Relaxed point defects in ScHf4N4 (I4/m)

Each is one defect in a periodic cell, named by the atoms that it adds and removes. Nearby atoms may have rearranged, and its site needn't be the most stable one. Unless it was free, the lattice is the bulk crystal's, which may come from another functional.

One N vacancy (Hf32N31Sc8), relaxed in r2SCAN:
71
Lattice="-7.1838 7.1838 0 7.1838 0 8.9952 14.3677 14.3677 17.9904" pbc="T T T"
Hf -4.948 7.975 2.24
N -1.432 4.299 2.272
Hf 1.362 2.799 4.49
N 0.718 5.009 4.51
N -2.169 6.476 4.497
Sc 0.001 7.191 4.506
Hf -2.802 8.543 4.499
N 4.305 1.416 6.746
N 2.884 5.774 6.739
N -1.432 11.483 6.724
Sc 3.596 3.595 6.757
Hf 0.788 4.948 6.751
Hf 2.236 7.975 6.755
Hf -0.776 9.429 6.768
N 6.46 2.137 8.995
Hf 5.798 4.381 8.995
Hf 2.81 5.813 8.995
N 5.008 6.481 8.995
N 2.172 7.89 8.995
Hf 4.382 8.55 8.995
Hf 1.371 9.948 8.995
Hf 4.993 6.382 11.231
Hf 6.398 9.415 11.24
Sc 3.574 10.785 11.209
N 5.759 11.489 11.245
N 2.864 12.951 11.249
Hf 2.21 15.149 11.232
N 8.613 2.866 11.253
Hf 7.973 4.954 11.274
N 4.315 8.6 11.25
Hf 9.99 5.819 13.488
N 9.363 7.894 13.492
N 6.459 9.358 13.497
Hf 8.546 9.983 13.5
Hf 5.822 11.574 13.494
N 7.902 12.193 13.481
N 5.015 13.66 13.493
Hf 4.382 15.727 13.492
N 11.499 8.6 15.735
N 8.613 10.05 15.733
Hf 7.973 12.137 15.712
N 10.048 12.951 15.736
Hf 6.398 16.599 15.746
N 5.759 18.673 15.741
Hf 12.177 6.382 15.755
Sc 10.758 10.785 15.777
Hf 9.394 15.149 15.754
Sc 14.353 7.218 17.99
N 13.644 9.369 17.99
Hf 13.007 11.559 17.99
Hf 10.019 13.019 17.99
N 12.19 13.66 17.99
Sc 14.36 14.358 17.99
N 9.353 15.097 17.99
Hf 11.559 15.737 17.99
Hf 8.546 17.178 17.99
N 7.897 19.389 17.99
N 15.789 10.062 20.245
Hf 15.156 12.132 20.234
Hf 12.122 13.572 20.234
N 11.488 15.784 20.24
Hf 13.592 16.613 20.218
Sc 10.779 17.963 20.229
N 10.068 20.142 20.247
Hf 17.174 13.003 22.493
Sc 14.369 14.374 22.479
N 16.547 15.078 22.489
N 13.643 16.542 22.484
Hf 13.005 18.757 22.487
Hf 19.306 13.572 24.742
N 15.789 17.246 24.731
